Relaxed structures: amorphous SiO2/HfO2 with an oxide layer of 50% Gd and 50% Sn

Each slab has the added oxide between SiO2 below and HfO2 above. Learned potentials melted, quenched and relaxed it. DFT then relaxed only its middle, for up to 12 steps.

A slab (Gd4Hf24O110Si24Sn4), relaxed in r2SCAN:
166
Lattice="10.5 0 0 0 10.5 0 0 0 29" pbc="T T F"
O 7.074 5.351 5.097
O 8.519 3.264 5.168
O 4.987 6.878 5.257
O 9.658 9.838 5.289
O 0.181 1.954 5.437
O 0.359 4.674 5.449
O 5.812 2.971 5.536
O 2.232 6.563 5.527
O 10.15 7.222 5.46
O 7.643 7.976 5.538
O 3.707 4.437 5.572
Si 6.57 6.749 5.748
Si 7.146 3.866 5.766
Si 9.993 3.36 5.86
Si 3.713 6.039 5.92
Si 0.732 6.16 6.029
Si 9.18 8.419 5.965
Si 0.029 0.477 6.088
O 3.584 1.677 6.18
Si 4.358 3.107 6.269
O 1.559 10.446 6.297
Si 2.772 0.63 7.139
O 6.54 6.491 7.336
O 7.267 3.893 7.391
O 9.779 0.637 7.533
O 9.819 3.483 7.471
O 3.912 6.239 7.524
O 9.44 8.628 7.584
O 0.684 6.24 7.659
O 3.672 9.899 7.74
O 4.418 3.445 7.84
Si 8.556 4.02 8.345
Si 5.299 6.483 8.348
O 2.139 1.494 8.367
Si 9.726 9.904 8.609
O 8.817 5.601 8.668
O 5.197 7.978 8.942
Si 10.361 6.045 9.035
Si 4.019 9.072 9.13
Si 4.402 3.887 9.372
O 0.64 9.83 9.374
O 5.209 5.31 9.49
O 2.789 3.772 9.694
O 2.706 8.255 9.658
O 8.518 10.032 9.655
Si 2.049 2.294 9.77
O 8.593 3.282 9.79
O 0.191 7.365 9.889
O 0.28 4.817 10.009
O 0.515 2.313 10.235
Si 1.21 8.572 10.213
O 5.072 2.824 10.415
O 4.554 9.985 10.352
Si 10.002 3.503 10.592
O 2.815 1.565 11.012
Si 8.41 9.993 11.286
Si 4.191 2.184 11.643
O 6.85 9.952 11.675
O 9.01 8.55 11.784
O 1.349 8.917 11.79
Si 5.265 9.987 11.831
O 9.318 0.602 11.971
O 9.801 3.741 12.179
O 4.884 0.965 12.431
O 10.281 6.379 12.406
O 3.857 3.439 12.608
O 4.74 8.754 12.781
Si 9.114 7.43 12.944
Si 10.429 4.919 13.098
Gd 2.739 7.882 13.132
O 7.704 6.805 13.337
O 1.491 4.505 13.371
Gd 0.23 10.356 13.417
O 3.706 5.907 13.609
Si 3.109 4.403 13.664
O 9.88 8.2 14.199
Gd 5.852 7.04 14.398
O 9.684 5.152 14.492
O 2.044 8.996 14.741
O 1.576 1.017 14.886
O 9.19 0.16 14.955
O 6.958 2.162 15.056
O 3.204 3.556 15.076
O 7.105 8.607 15.55
Sn 1.481 2.757 15.819
O 9.977 2.858 15.756
O 5.366 5.353 15.829
Sn 9.165 8.817 15.985
O 4.254 0.268 16.12
Hf 8.409 1.536 16.152
Gd 5.382 3.03 16.188
O 4.631 8.009 16.227
Hf 2.305 10.159 16.301
Hf 9.564 4.888 16.391
O 1.085 4.591 16.675
Sn 5.844 9.741 16.71
O 7.809 4.039 16.805
O 0.341 9.628 17.025
O 9.448 6.916 17.122
O 2.281 1.692 17.338
Hf 4.496 6.332 17.333
O 8.297 10.083 17.301
O 6.493 1.223 17.401
O 2.428 6.92 17.823
O 3.678 4.542 17.878
O 9.572 1.65 18.075
O 6.372 6.405 18.104
O 5.784 3.403 18.543
Sn 1.885 4.934 18.471
Hf 7.333 4.613 18.627
O 9.642 4.708 18.613
O 2.71 9.848 18.551
O 5.811 9.372 18.658
Hf 9.624 10.11 18.843
Hf 2.55 1.337 19.265
Hf 9.695 6.92 19.252
O 8.397 8.458 19.316
Hf 6.381 1.661 19.372
O 1.411 3.225 19.406
Hf 2.464 8.053 19.427
O 0.453 8.525 19.444
Hf 6.428 7.785 19.544
Hf 9.882 2.763 19.601
O 4.38 7.114 19.589
O 7.91 3.147 19.849
O 0.714 0.785 19.94
O 4.463 1.083 19.915
O 1.077 6.095 19.92
O 8.053 0.581 19.979
O 7.923 6.083 20.012
O 2.701 2.041 21.57
O 6.206 2.038 21.57
O 9.703 2.041 21.573
O 2.7 7.292 21.572
O 6.205 7.288 21.567
O 9.706 7.289 21.567
O 2.704 4.762 21.767
O 6.204 4.761 21.76
O 9.705 4.761 21.769
O 2.703 10.014 21.769
O 6.205 10.01 21.763
O 9.703 10.012 21.764
Hf 7.955 5.875 22.05
Hf 0.952 0.628 22.056
Hf 4.455 0.625 22.052
Hf 7.954 0.627 22.054
Hf 0.954 5.877 22.055
Hf 4.454 5.876 22.051
Hf 2.704 3.289 23.156
Hf 6.204 3.29 23.153
Hf 9.703 3.29 23.159
Hf 2.703 8.54 23.157
Hf 6.204 8.538 23.153
Hf 9.703 8.539 23.153
O 0.953 1.995 23.53
O 4.453 1.993 23.525
O 7.954 1.995 23.529
O 0.951 7.245 23.53
O 4.456 7.242 23.526
O 7.955 7.244 23.523
O 0.954 4.438 23.583
O 4.455 4.435 23.578
O 7.95 4.438 23.58
O 0.951 9.687 23.581
O 4.455 9.684 23.579
O 7.952 9.686 23.58

A slab (Gd4Hf24O110Si24Sn4), relaxed in r2SCAN:
166
Lattice="10.5 0 0 0 10.5 0 0 0 29" pbc="T T F"
O 1.726 0.815 5.168
O 8.563 4.352 5.222
O 8.873 7.211 5.301
O 9.904 9.843 5.289
O 4.494 1.259 5.367
O 7.326 1.817 5.492
O 9.898 2.016 5.526
O 2.766 3.223 5.549
Si 0.227 0.651 5.83
O 5.592 3.574 5.773
O 6.58 5.995 5.83
Si 2.967 1.622 5.86
Si 8.563 2.838 5.907
Si 8.208 5.837 5.878
Si 5.797 2.002 6.035
O 1.761 5.754 6.054
Si 9.53 8.482 6.117
Si 2.728 4.519 6.503
Si 5.654 4.928 6.639
O 0.451 7.987 6.671
O 4.114 5.325 6.764
Si 1.43 6.865 7.205
O 8.553 8.902 7.33
O 0.432 0.506 7.446
O 8.64 5.703 7.449
O 2.876 1.287 7.455
O 8.455 3.114 7.521
O 5.712 1.647 7.606
O 2.737 7.598 7.835
O 2.188 3.916 7.918
O 6.353 4.644 8.085
Si 7.969 4.474 8.295
Si 1.719 0.686 8.43
O 0.811 6.047 8.457
O 6.681 10.021 8.748
Si 8.082 9.222 8.828
Si 6.057 1.015 9.049
Si 1.128 4.525 8.978
O 2.604 9.929 8.954
Si 2.394 8.394 9.202
O 10.319 3.728 9.313
O 1.592 1.634 9.73
O 7.501 7.866 9.671
O 0.847 8.343 9.68
O 7.207 1.909 9.759
O 9.225 9.82 9.811
O 7.984 4.434 9.91
O 4.764 1.097 9.983
O 2.006 4.407 10.376
O 3.211 7.783 10.486
Si 10.398 9.147 10.702
Gd 3.463 2.497 10.843
Si 7.534 3.115 10.786
Si 6.593 7.528 10.982
O 5.751 6.132 11.065
Gd 0.202 2.828 11.269
O 5.497 8.736 11.285
O 6.154 3.548 11.566
O 0.533 10.34 11.598
O 10.035 7.932 11.714
Si 3.959 8.623 11.73
O 8.677 2.649 11.777
Gd 2.335 5.916 11.946
O 3.075 9.94 12.01
O 3.948 4.502 12.171
Si 5.533 4.93 12.202
O 7.533 7.446 12.292
O 2.027 1.753 12.505
Si 1.752 0.175 12.663
O 0.611 4.683 12.792
Si 8.972 7.724 12.907
O 3.682 7.572 12.954
O 6.005 5.354 13.674
O 8.86 9.107 13.735
O 9.452 6.494 13.815
Si 0.259 5.566 14.122
O 1.613 6.539 14.125
O 1.251 10.026 14.108
O 3.826 9.805 14.563
Sn 2.854 8.078 14.789
O 6.397 1.468 14.961
O 6.597 9.222 15.207
Si 8.229 9.342 15.227
O 10.455 4.768 15.488
Gd 6.214 6.407 15.61
Sn 5.168 0.03 15.739
O 9.097 0.175 15.777
Sn 5.993 3.035 16.064
O 4.15 7.308 16.149
O 8.63 8.045 16.107
Sn 0.522 10.064 16.099
O 7.491 4.483 16.167
O 4.693 4.542 16.282
O 1.655 8.438 16.351
O 4.312 1.744 16.524
Hf 9.278 4.489 17.048
O 9.688 2.557 17.531
O 1.661 0.246 17.642
O 6.925 2.292 17.749
O 4.414 9.824 17.668
Hf 3.245 4.554 17.759
O 9.659 6.326 17.834
O 6.921 6.78 17.77
O 1.989 2.934 17.873
O 1.976 6.186 17.879
O 9.874 9.717 17.902
O 7.274 9.833 17.945
Hf 3.418 7.796 18.087
Hf 8.583 0.973 18.177
Hf 8.579 8.016 18.173
Hf 3.35 1.304 18.266
O 4.34 5.985 18.638
O 4.342 3.228 18.779
O 10.007 4.434 19.205
Hf 0.657 2.828 19.41
Hf 0.596 6.207 19.368
Hf 5.905 9.805 19.421
Hf 6.065 6.427 19.51
Hf 0.699 9.845 19.477
O 4.82 0.976 19.642
O 9.985 1.077 19.647
Hf 6.071 2.698 19.557
O 4.806 8.146 19.559
O 10.065 8.027 19.683
O 2.103 8.265 19.652
O 7.36 1.065 19.933
O 6.877 4.563 19.907
O 2.054 1.078 19.966
O 1.931 4.554 19.972
O 7.32 8.079 19.967
O 0.809 2.824 21.603
O 6.059 2.824 21.609
O 0.807 6.326 21.605
O 6.056 6.327 21.61
O 0.806 9.824 21.604
O 6.055 9.825 21.61
O 3.337 2.825 21.803
O 8.586 2.826 21.807
O 3.335 6.325 21.803
O 8.584 6.328 21.807
O 3.334 9.826 21.804
O 8.583 9.826 21.807
Hf 2.223 1.076 22.087
Hf 7.473 1.077 22.095
Hf 2.224 4.574 22.088
Hf 7.474 4.576 22.093
Hf 2.222 8.075 22.088
Hf 7.471 8.077 22.097
Hf 4.809 2.824 23.194
Hf 10.061 2.825 23.191
Hf 4.807 6.324 23.194
Hf 10.06 6.326 23.191
Hf 4.806 9.825 23.194
Hf 10.06 9.825 23.191
O 0.855 1.076 23.559
O 3.662 1.076 23.617
O 6.104 1.075 23.567
O 8.914 1.076 23.62
O 0.855 4.573 23.559
O 3.663 4.575 23.618
O 6.104 4.575 23.564
O 8.916 4.578 23.619
O 0.855 8.076 23.562
O 3.662 8.075 23.616
O 6.103 8.075 23.569
O 8.915 8.077 23.62

A slab (Gd4Hf24O110Si24Sn4), relaxed in r2SCAN:
166
Lattice="10.5 0 0 0 10.5 0 0 0 29" pbc="T T F"
O 0.976 9.902 5.144
O 9.453 1.031 5.152
O 2.692 1.472 5.164
O 3.424 9.337 5.337
O 3.265 4.152 5.387
O 4.354 6.725 5.41
O 9.105 8.671 5.351
O 8.498 3.562 5.533
Si 9.963 10.041 5.663
O 0.69 3.065 5.782
O 5.934 4.643 5.822
Si 2.359 10.477 5.759
Si 9.647 2.476 5.947
Si 2.338 2.895 5.914
O 8.193 6.123 5.877
Si 4.397 5.188 6.025
Si 4.208 8.184 6.157
Si 7.524 4.675 6.262
O 5.645 8.907 6.435
Si 8.807 7.499 6.484
O 10.143 7.243 7.347
O 9.979 10.101 7.285
O 2.252 0.192 7.391
O 9.347 2.107 7.51
O 2.799 2.696 7.471
O 3.351 7.867 7.51
O 7.481 0.161 7.637
O 3.961 5.355 7.593
O 7.769 8.031 7.591
Si 6.704 9.219 7.62
O 7.533 4.379 7.848
Si 9.003 0.622 8.067
Si 2.952 1.328 8.336
Si 3.072 6.487 8.345
O 1.5 6.109 8.479
O 4.458 0.77 8.599
Si 0.006 6.603 8.822
O 5.967 9.161 9.046
O 9.428 5.444 9.266
Si 8.002 4.623 9.388
O 1.931 1.555 9.531
O 8.925 0.727 9.688
O 3.746 6.88 9.752
Si 5.295 10.444 9.757
O 7.986 3.159 10.1
O 0.249 7.614 10.089
O 6.969 5.542 10.296
O 6.383 0.914 10.486
Si 7.914 1.61 10.654
O 4.356 9.552 10.827
Si 4.005 7.896 10.981
Si 2.004 2.048 11.05
O 1.669 3.613 11.243
O 3.525 1.616 11.447
Si 0.92 7.653 11.591
Si 6.115 5.756 11.663
O 5.255 7.145 11.706
O 2.549 7.946 11.7
O 0.858 1.161 11.786
O 5.106 4.488 11.936
O 8.338 1.603 12.203
O 0.302 9.069 12.208
O 0.65 6.219 12.294
Si 0.872 10.44 12.828
Sn 4.307 0.599 12.92
Sn 1.591 4.543 12.986
O 7.115 5.802 12.97
O 5.553 2.119 13.249
Si 4.781 3.546 13.232
O 2.406 10.394 13.448
O 5.247 9.474 13.479
O 3.214 3.34 13.561
O 2.708 5.836 14.114
O 0.195 0.613 14.208
Gd 8.931 2.134 14.17
O 0.224 3.679 14.153
O 5.519 4.376 14.493
Si 7.013 5.172 14.463
O 1.001 8.071 14.51
O 8.211 4.175 14.817
Si 2.158 7.075 14.98
O 3.95 0.698 15.231
Sn 1.942 0.97 15.339
Sn 4.7 9.339 15.358
O 3.605 7.693 15.532
O 6.707 6.186 15.688
O 8.997 9.745 16.038
Gd 10.187 4.793 16.122
Hf 10.33 8.379 16.153
O 1.927 2.64 16.347
Gd 4.559 5.545 16.264
O 1.462 6.421 16.318
O 9.185 6.774 16.395
O 1.555 9.844 16.437
O 6.126 9.456 16.571
O 8.202 1.802 16.68
Hf 7.667 10.322 17.39
Hf 7.462 6.425 17.716
O 5.4 7.045 17.729
O 6.011 4.478 17.839
O 8.592 4.599 17.761
O 3.359 4.672 17.949
Hf 7.37 2.961 18.142
O 0.696 4.487 18.14
O 6.228 1.224 18.154
O 0.689 1.25 18.242
O 0.312 8.321 18.159
O 7.849 8.338 18.296
Hf 2.13 2.876 18.393
Hf 1.83 9.967 18.421
O 3.254 0.886 18.48
Gd 2.054 6.517 18.551
O 3.197 8.543 18.641
O 8.761 10.337 19.199
O 8.819 6.416 19.403
O 8.843 2.841 19.537
Hf 4.959 7.891 19.503
Hf 4.912 1.227 19.621
Hf 4.812 4.663 19.568
Hf 9.873 4.7 19.635
O 3.707 2.953 19.725
Hf 9.41 8.311 19.657
Hf 10.025 1.25 19.814
O 6.178 2.947 20.016
O 3.756 6.339 19.957
O 6.254 6.307 20.016
O 5.572 9.827 20.039
O 0.873 2.932 20.105
O 0.654 6.314 20.132
O 0.66 9.899 20.116
O 2.57 1.137 21.666
O 7.82 1.136 21.668
O 2.569 4.631 21.665
O 7.819 4.633 21.669
O 2.568 8.136 21.662
O 7.817 8.134 21.667
O 0.042 1.14 21.863
O 5.292 1.132 21.856
O 0.04 4.635 21.86
O 5.291 4.629 21.861
O 0.04 8.136 21.862
O 5.29 8.13 21.859
Hf 6.409 2.881 22.149
Hf 1.154 6.385 22.146
Hf 6.405 6.381 22.15
Hf 1.156 9.887 22.148
Hf 6.407 9.882 22.149
Hf 1.159 2.887 22.151
Hf 3.824 1.131 23.25
Hf 3.818 8.13 23.247
Hf 9.072 1.136 23.253
Hf 3.82 4.628 23.25
Hf 9.072 4.633 23.253
Hf 9.069 8.134 23.252
O 2.528 2.885 23.626
O 7.778 2.884 23.626
O 2.524 6.386 23.617
O 7.774 6.387 23.625
O 2.526 9.882 23.622
O 7.775 9.885 23.624
O 4.971 2.877 23.675
O 10.22 2.887 23.679
O 4.965 6.379 23.674
O 10.216 6.383 23.675
O 4.968 9.881 23.671
O 10.217 9.886 23.674

A slab (Gd4Hf24O110Si24Sn4), relaxed in r2SCAN:
166
Lattice="10.5 0 0 0 10.5 0 0 0 29" pbc="T T F"
O 9.097 1.572 5.043
O 8.231 4.339 5.132
O 7.171 6.848 5.134
O 8.261 9.441 5.189
O 0.413 10.182 5.433
Si 9.341 0.075 5.694
Si 8.939 3.014 5.835
O 5.529 4.785 5.804
Si 7.1 5.345 5.814
Si 7.196 8.347 5.821
O 5.653 8.899 5.839
O 3.192 10.084 5.784
O 5.599 0.946 6.018
O 10.487 3.394 6.346
O 2.897 3.779 6.257
Si 4.717 10.113 6.404
Si 1.708 10.411 6.416
O 1.726 1.472 6.855
O 7.702 2.66 6.859
Si 1.526 3.075 6.92
Si 4.393 4.19 6.862
Si 6.295 1.896 7.156
O 9.164 0.213 7.312
O 7.541 5.536 7.373
O 7.702 8.119 7.351
O 5.116 2.912 7.558
O 1.435 9.415 7.673
O 4.487 10.1 8.013
O 4.138 5.215 8.095
O 6.744 0.899 8.347
Si 7.386 6.855 8.317
O 1.603 3.578 8.453
Si 8.28 0.438 8.633
O 5.848 6.997 8.816
O 9.052 1.678 9.323
Si 1.605 9.676 9.323
Si 4.981 5.698 9.409
Si 4.516 0.135 9.555
O 8.337 6.522 9.568
O 8.085 9.722 9.701
O 5.825 4.336 9.852
O 1.558 8.15 9.886
O 2.958 10.353 9.898
O 0.497 0.173 9.995
O 4.823 1.7 9.975
Si 1.333 4.029 9.959
O 0.767 5.561 10.091
O 5.51 9.656 10.352
Si 10.151 1.486 10.49
O 0.396 2.914 10.643
Si 5.702 2.915 10.668
O 4.126 6.242 10.66
O 2.724 3.932 10.766
Si 0.82 7.048 10.774
Si 6.997 9.422 10.907
O 7.135 2.355 11.139
Si 8.455 6.873 11.155
O 9.895 7.663 11.204
O 7.24 7.914 11.449
O 9.412 1.271 11.911
O 4.945 3.332 12.049
Si 3.376 3.608 12.194
O 7.234 10.399 12.166
Si 7.824 1.423 12.298
O 8.619 5.737 12.266
O 1.505 6.824 12.26
Sn 3.496 6.686 12.488
O 4.237 8.469 12.549
O 2.716 2.235 12.769
O 3.18 4.854 13.222
Gd 10.244 5.914 13.735
O 7.551 1.887 13.789
O 4.712 0.647 13.975
Si 3.241 1.339 13.988
O 2.254 0.044 14.345
Sn 4.277 9.151 14.391
O 3.372 7.285 14.696
O 0.217 4.165 14.917
O 6.139 8.874 15.017
O 3.025 2.243 15.362
O 8.939 6.647 15.405
Gd 6.902 0.69 15.477
O 6.381 5.775 15.722
O 1.057 6.572 15.725
Sn 1.728 3.688 16.044
Si 2.638 6.64 16.001
Hf 7.185 7.57 16.112
O 8.139 2.354 16.321
O 5.54 2.467 16.291
Hf 6.914 3.948 16.298
O 3.186 5.082 16.281
O 3.832 9.699 16.32
Sn 2.165 0.399 16.374
O 8.274 9.452 16.415
O 1.09 2.02 16.979
Hf 9.857 6.054 17.102
O 3.189 7.259 17.414
O 0.82 9.934 17.409
O 8.395 4.609 17.649
O 0.696 4.526 17.729
O 8.305 7.31 17.846
Gd 9.579 2.628 17.9
O 5.734 7.678 17.878
O 6.006 0.458 18.044
O 5.839 4.224 18.04
Hf 9.453 9.205 18.005
O 0.277 7.514 18.052
O 3.335 0.857 18.165
Hf 4.78 2.277 18.152
Hf 4.275 5.671 18.315
Hf 4.517 9.356 18.309
O 9.154 0.596 18.601
O 3.331 3.729 18.564
Gd 1.427 0.499 19.423
O 2.911 9.081 19.411
Hf 7.304 0.633 19.625
O 8.075 2.566 19.625
Hf 1.597 4.302 19.616
Hf 7.025 7.533 19.593
Hf 1.544 7.605 19.589
O 8.095 9.213 19.617
Hf 7.158 4.325 19.666
O 2.881 5.982 19.65
O 0.59 2.549 19.925
O 5.561 2.281 19.992
O 5.532 5.875 19.952
O 8.114 5.935 20.041
O 0.296 9.21 20.05
O 5.591 9.299 20.041
O 0.415 5.835 20.097
O 1.514 0.606 21.678
O 6.766 0.613 21.684
O 1.517 4.109 21.679
O 6.767 4.103 21.684
O 1.516 7.607 21.683
O 6.766 7.608 21.683
O 4.239 0.609 21.873
O 9.488 0.607 21.873
O 4.239 4.107 21.877
O 9.489 4.109 21.875
O 4.24 7.607 21.878
O 9.488 7.608 21.877
Hf 0.103 2.358 22.16
Hf 5.356 2.358 22.17
Hf 0.104 5.859 22.165
Hf 5.353 5.857 22.167
Hf 0.104 9.358 22.163
Hf 5.353 9.359 22.165
Hf 2.767 0.606 23.263
Hf 8.019 0.607 23.268
Hf 2.767 4.106 23.266
Hf 8.019 4.106 23.268
Hf 2.768 7.606 23.267
Hf 8.018 7.607 23.267
O 1.473 2.358 23.633
O 6.724 2.361 23.647
O 1.473 5.858 23.64
O 6.724 5.859 23.64
O 1.473 9.362 23.638
O 6.723 9.361 23.638
O 3.914 2.355 23.692
O 9.167 2.356 23.688
O 3.915 5.856 23.691
O 9.165 5.857 23.691
O 3.914 9.357 23.689
O 9.165 9.358 23.691

A slab (Gd4Hf24O110Si24Sn4), relaxed in r2SCAN:
166
Lattice="10.5 0 0 0 10.5 0 0 0 30" pbc="T T F"
O 8.393 4.509 5.484
O 8.244 7.063 5.473
O 7.973 9.884 5.558
O 0.347 5.81 5.695
O 7.394 2.097 5.826
O 5.726 4.216 5.958
O 3.001 4.612 5.987
Si 9.213 5.822 6.01
O 9.852 1.128 6.162
Si 8.248 0.815 6.334
Si 7.237 3.66 6.262
Si 8.273 8.459 6.315
O 0.649 3.451 6.405
Si 1.443 4.853 6.498
O 4.195 2.248 6.595
Si 4.308 3.884 6.682
O 9.821 8.393 6.752
Si 0.405 1.994 7.042
O 1.873 1.411 7.293
O 9.158 5.789 7.637
O 1.326 9.439 7.562
Si 3.43 1.327 7.682
O 7.431 8.527 7.73
O 3.8 10.243 7.787
O 7.784 0.582 7.888
O 7.485 3.846 7.875
O 1.698 5.361 8.028
Si 0.031 8.687 8.154
O 4.382 4.26 8.286
O 3.086 7.684 8.349
O 10.147 2.132 8.437
Si 2.68 9.255 8.409
Si 8.338 4.94 8.733
Si 7.905 9.722 8.769
Si 1.965 6.646 8.968
O 0.535 7.417 9.025
O 9.495 9.501 9.098
O 3.798 1.893 9.154
Si 4.217 3.36 9.663
O 7.469 5.886 9.731
O 9.288 4.144 9.763
Si 9.888 2.657 9.935
O 2.398 9.691 9.941
O 7.183 9.771 10.19
O 2.733 6.237 10.298
O 5.559 3.214 10.563
O 0.761 2.857 10.765
O 3.108 3.833 10.76
O 8.953 1.69 10.854
Si 7.431 6.156 11.352
Si 2.159 9.475 11.521
Si 1.764 3.736 11.625
O 6.833 7.649 11.611
Si 7.478 9.14 11.674
Si 2.249 6.52 11.796
O 1.536 7.949 11.751
O 9.087 9.018 12.004
O 0.881 10.401 11.963
Si 5.875 3.619 12.103
O 6.318 5.182 12.055
O 1.186 5.275 12.056
O 8.813 5.965 12.121
O 3.452 9.656 12.408
Sn 8.631 1.832 12.796
O 6.904 2.628 12.833
O 6.779 9.981 12.829
O 3.429 6.471 12.887
Si 10.231 9.734 12.887
O 1.957 3.142 13.111
O 4.626 3.586 13.151
O 9.837 3.238 13.527
O 9.512 0.392 13.806
Gd 4.963 9.21 13.835
Gd 9.924 5.868 13.909
O 0.468 8.748 13.943
Sn 4.26 5.197 14.15
Si 0.81 3.06 14.283
O 5.425 6.714 14.55
O 5.016 0.555 15.045
O 1.21 1.778 15.13
O 1.351 6.781 15.128
O 0.672 4.399 15.203
O 8.554 7.081 15.246
Si 1.435 8.396 15.235
O 2.995 8.845 15.415
O 3.386 4.414 15.735
O 7.974 1.539 15.843
O 7.148 4.684 15.931
Sn 6.628 6.606 16.134
O 5.928 8.729 16.107
Gd 3.649 1.819 16.176
O 0.522 9.03 16.439
Hf 6.472 0.306 16.472
Gd 10.143 0.821 16.464
Hf 1.79 5.347 16.697
Hf 9.368 7.849 16.885
O 5.744 2.284 17.047
Sn 7.606 3.168 17.113
O 8.479 9.659 17.111
Hf 4.116 8.482 17.201
O 1.932 0.884 17.365
O 9.606 2.705 17.537
O 0.126 6.415 17.474
O 5.041 6.668 17.47
O 4.603 10.442 17.58
O 7.713 6.965 17.77
O 2.545 7.077 17.818
O 1.364 4.098 18.108
O 6.928 0.413 18.497
O 8.219 4.113 18.9
O 10.058 0.465 18.969
O 4.157 4.473 18.992
O 9.488 8.061 19.091
Hf 1.629 0.553 19.191
O 4.395 8.535 19.233
Hf 8.438 9.839 19.207
Hf 10.386 3.514 19.296
Hf 0.956 7.128 19.279
Hf 8.236 6.001 19.449
Hf 4.496 6.429 19.473
Hf 5.303 10.461 19.614
O 3.539 1.032 19.756
O 10.336 5.454 19.835
O 1.474 9.137 19.899
Hf 4.157 2.967 20.135
O 6.301 5.875 20.095
O 5.864 2.012 20.173
O 1.381 2.277 20.173
O 2.539 6.276 20.337
O 6.819 9.211 20.412
O 8.401 6.391 21.355
O 0.262 7.403 21.434
O 10.144 3.31 21.604
O 5.029 3.778 21.779
O 5.046 0.399 21.939
O 7.66 0.397 21.888
O 10.367 0.501 21.916
O 7.557 3.844 21.898
O 5.096 7.248 21.903
Hf 0.954 9.308 21.853
O 2.275 3.871 22.122
Hf 1.605 5.867 22.105
Hf 6.536 2.125 22.274
Hf 6.642 5.658 22.305
O 2.346 0.212 22.446
Hf 1.204 2.069 22.381
Hf 6.443 9.338 22.617
O 2.368 7.816 22.652
Hf 9.217 7.08 22.976
O 7.242 7.606 23.106
Hf 9.129 3.772 23.3
O 0.021 5.504 23.312
Hf 3.822 3.874 23.424
O 9.957 8.979 23.415
Hf 8.996 0.458 23.453
Hf 3.922 0.594 23.585
Hf 4.062 7.221 23.561
O 5.169 2.195 23.815
O 7.89 2.211 23.783
O 8.091 5.446 23.802
O 5.247 5.486 23.824
O 10.365 2.128 23.934
O 2.793 5.63 23.866
O 2.691 2.204 23.987
O 4.623 9.176 24.01
O 7.38 10.015 24.192
